Relaxed surfaces of TiMoN2 (P63/mmc)

Miller indices refer to the conventional cell with roughly a = 2.9 Å, c = 10.5 Å. A slab's termination, or an adsorbate's site, needn't be the most stable one. Unless it was free, the lattice is the bulk crystal's, which may come from another functional.

A (10-16) slab (16 Mo, 32 N and 16 Ti atoms), relaxed in r2SCAN:
64
Lattice="2.9253 0 0 0 18.4789 0 0 0 25.9221" pbc="T T F"
N 1.463 2.073 7.406
N 1.463 10.441 7.828
Ti 0 3.227 7.943
Mo 1.463 8.434 8.087
Ti 1.463 12.343 8.117
N 1.463 14.427 8.175
N 1.463 4.649 8.442
Mo 1.463 16.527 8.487
N 0 18.067 8.539
Ti 1.463 0.933 8.885
Mo 0 5.927 9.219
Ti 0 10.169 9.277
N 0 8.013 9.436
N 0 12.276 9.494
N 0 2.37 9.747
Mo 0 14.385 9.694
N 1.463 15.818 10.343
Mo 1.463 3.805 10.502
Ti 0 17.331 10.576
N 1.463 5.959 10.779
Ti 1.463 8.077 10.9
N 1.463 10.194 10.986
Mo 1.463 12.318 11.117
N 1.463 0.256 11.242
N 0 13.758 11.727
Mo 0 1.691 11.879
N 0 3.81 12.069
Ti 0 5.924 12.322
Ti 1.463 15.284 12.26
N 0 8.108 12.434
Mo 0 10.241 12.571
N 0 16.684 12.705
N 1.463 11.662 13.217
Mo 1.463 18.105 13.351
N 1.463 1.759 13.488
Ti 1.463 3.943 13.6
Ti 0 13.062 13.663
N 1.463 6.057 13.853
Mo 1.463 8.176 14.043
N 1.463 14.588 14.195
N 0 9.611 14.68
Mo 0 16.028 14.805
N 0 18.152 14.936
Ti 0 1.79 15.022
N 0 3.908 15.143
Ti 1.463 11.015 15.346
Mo 0 6.062 15.42
N 0 12.528 15.579
N 1.463 7.497 16.175
Mo 1.463 13.961 16.228
N 1.463 16.07 16.428
N 1.463 1.854 16.486
Ti 1.463 18.177 16.645
Mo 1.463 3.94 16.703
Ti 0 8.934 17.037
N 1.463 10.279 17.383
Mo 0 11.819 17.436
N 0 5.218 17.48
N 0 13.919 17.747
Mo 0 1.433 17.835
Ti 0 16.003 17.805
Ti 1.463 6.64 17.979
N 0 17.905 18.094
N 0 7.794 18.516

A (10-17) slab (16 Mo, 32 N and 16 Ti atoms), relaxed in r2SCAN with the first 25 atoms held:
64
Lattice="2.9253 0 0 1.4627 20.6132 0 0 0 25.2889" pbc="T T F"
Mo 1.463 3.291 10.707
N 1.463 5.433 11.009
Ti 1.463 7.536 11.245
N 1.463 15.376 11.224
N 2.925 20.309 11.266
N 1.463 9.639 11.482
Mo 1.463 11.781 11.783
Ti 2.925 16.753 11.891
Mo 2.925 1.112 11.999
N 2.925 3.254 12.301
Ti 2.925 5.357 12.537
N 2.925 13.197 12.516
N 1.463 18.13 12.558
N 2.925 7.46 12.773
Mo 2.925 9.602 13.075
Ti 1.463 14.574 13.183
Mo 2.925 19.545 13.29
N 1.463 1.074 13.592
Ti 1.463 3.177 13.828
N 1.463 11.017 13.807
N 2.925 15.95 13.849
N 1.463 5.28 14.065
Mo 1.463 7.422 14.366
Ti 2.925 12.394 14.474
Mo 1.463 17.366 14.582
N 1.463 1.731 7.541
Ti 2.925 2.83 8.106
N 1.463 10.099 8.375
Mo 2.925 18.443 8.365
Mo 1.463 8.094 8.474
N 1.463 19.892 8.464
N 1.463 4.242 8.65
Ti 1.463 11.981 8.803
N 1.463 14.027 8.92
Ti 1.463 0.514 9.004
Mo 1.463 15.997 9.308
Mo 2.925 5.478 9.477
N 2.925 7.561 9.776
Ti 2.925 9.737 9.806
N 2.925 1.931 9.915
N 2.925 17.454 10.027
N 2.925 11.837 10.18
Mo 2.925 13.937 10.491
Ti 1.463 18.952 10.47
N 1.463 19.463 14.866
N 1.463 13.825 14.988
N 2.925 8.805 15.167
Ti 2.925 0.989 15.254
N 2.925 3.179 15.262
Mo 2.925 5.252 15.606
Mo 2.925 15.19 15.797
Ti 1.463 10.195 16.059
N 2.925 17.265 16.176
N 1.463 6.495 16.429
N 2.925 11.495 16.478
Mo 1.463 2.725 16.56
N 1.463 0.738 16.69
Mo 1.463 12.986 16.76
Ti 2.925 19.462 16.807
Ti 2.925 7.897 16.964
N 1.463 14.99 17.328
N 1.463 9.021 17.527
Ti 1.463 17.008 17.513
N 1.463 18.899 17.875
